Relaxed structures from a DFT study of a free-standing 1.33 nm thick (111) film of Ir (Fm-3m); 6 atomic layers

They can include metastable forms, forms that only their symmetry keeps from distorting, and reference structures, such as a clean host or a free molecule. Many lattices were held, and may come from another functional.

A film (6 Ir atoms), relaxed in PBEsol:
6
Lattice="2.724 0 0 1.362 2.3591 0 0 0 26.1" pbc="T T F"
Ir 2.724 1.573 7.583
Ir 1.362 0.786 9.742
Ir 0 0 11.94
Ir 2.724 1.573 14.16
Ir 1.362 0.786 16.358
Ir 0 0 18.517

A film (6 Ir atoms), relaxed in r2SCAN:
6
Lattice="2.724 0 0 1.362 2.3591 0 0 0 26.1" pbc="T T F"
Ir 2.724 1.573 7.542
Ir 1.362 0.786 9.718
Ir 0 0 11.929
Ir 2.724 1.573 14.171
Ir 1.362 0.786 16.382
Ir 0 0 18.558
